Relaxed structures from a DFT study of gaseous Mo(NtBu)2Cl; name: bis(tert-butylimido)chloromolybdenum

They can include metastable forms and fragments. An ion may have rearranged or come apart. Learned potentials proposed many of the starting structures.

The neutral form of Mo(NtBu)2Cl (8 C, 1 Cl, 18 H, 1 Mo and 2 N atoms, doublet), relaxed in ωB97X-D3(BJ):
30
pbc="F F F"
Mo 1.017 0.44 -1.853
C -1.459 3.432 -0.637
C -1.241 1.952 -0.296
C -0.85 1.791 1.178
C -2.499 1.134 -0.617
N -0.172 1.454 -1.136
H -0.543 4.011 -0.441
H -1.718 3.546 -1.701
H -2.274 3.852 -0.027
H 0.089 2.325 1.388
H -0.706 0.729 1.425
H -1.637 2.197 1.834
H -2.761 1.233 -1.681
H -3.349 1.487 -0.011
H -2.332 0.068 -0.4
C -0.069 -2.295 0.427
C 1.391 -1.865 0.229
C 2.249 -3.063 -0.202
C 1.951 -1.233 1.51
N 1.432 -0.873 -0.824
H -0.48 -2.702 -0.509
H -0.138 -3.07 1.206
H -0.686 -1.437 0.731
H 1.859 -3.498 -1.134
H 3.288 -2.747 -0.378
H 2.247 -3.842 0.578
H 2.989 -0.9 1.352
H 1.942 -1.963 2.335
H 1.35 -0.36 1.804
Cl 1.111 0.194 -4.15

The cation of Mo(NtBu)2Cl (8 C, 1 Cl, 18 H, 1 Mo and 2 N atoms, charge +1, singlet), relaxed in ωB97X-D3(BJ):
30
pbc="F F F"
Mo 0.315 -2.155 -0.485
C -2.118 -0.305 1.714
C -2.208 -0.449 0.188
C -1.977 0.883 -0.528
C -3.544 -1.081 -0.23
N -1.171 -1.405 -0.182
H -2.913 0.375 2.056
H -2.254 -1.277 2.209
H -1.148 0.114 2.017
H -1.038 1.353 -0.207
H -1.957 0.748 -1.621
H -2.8 1.573 -0.287
H -3.592 -1.22 -1.32
H -3.689 -2.054 0.262
H -4.367 -0.415 0.067
C 1.818 1.19 -1.58
C 2.222 0.301 -0.398
C 3.724 -0.014 -0.423
C 1.809 0.907 0.949
N 1.526 -0.975 -0.531
H 2.104 0.726 -2.537
H 0.737 1.383 -1.585
H 2.341 2.155 -1.502
H 4.011 -0.488 -1.373
H 4.294 0.921 -0.318
H 3.997 -0.683 0.406
H 0.735 1.136 0.972
H 2.364 1.844 1.107
H 2.046 0.221 1.776
Cl 0.733 -3.308 1.384

The anion of Mo(NtBu)2Cl (8 C, 1 Cl, 18 H, 1 Mo and 2 N atoms, charge -1, singlet), relaxed in ωB97X-D3(BJ):
30
pbc="F F F"
Mo -1.265 -1.483 0.856
C -0.333 -0.607 -2.801
C 0.42 -1.497 -1.8
C 0.727 -2.862 -2.44
C 1.731 -0.817 -1.374
N -0.412 -1.697 -0.646
H 0.268 -0.427 -3.711
H -0.574 0.359 -2.331
H -1.282 -1.085 -3.088
H -0.211 -3.36 -2.731
H 1.367 -2.757 -3.335
H 1.241 -3.509 -1.711
H 1.512 0.16 -0.916
H 2.241 -1.433 -0.618
H 2.408 -0.666 -2.235
C -1.358 2.013 2.972
C -0.494 1.399 1.857
C -0.613 2.247 0.581
C 0.973 1.331 2.309
N -0.956 0.066 1.585
H -1.288 1.396 3.882
H -1.038 3.043 3.214
H -2.413 2.034 2.658
H -1.658 2.253 0.235
H -0.283 3.288 0.754
H 0 1.806 -0.22
H 1.372 2.337 2.536
H 1.059 0.702 3.209
H 1.586 0.87 1.52
Cl -2.727 -3.104 1.786
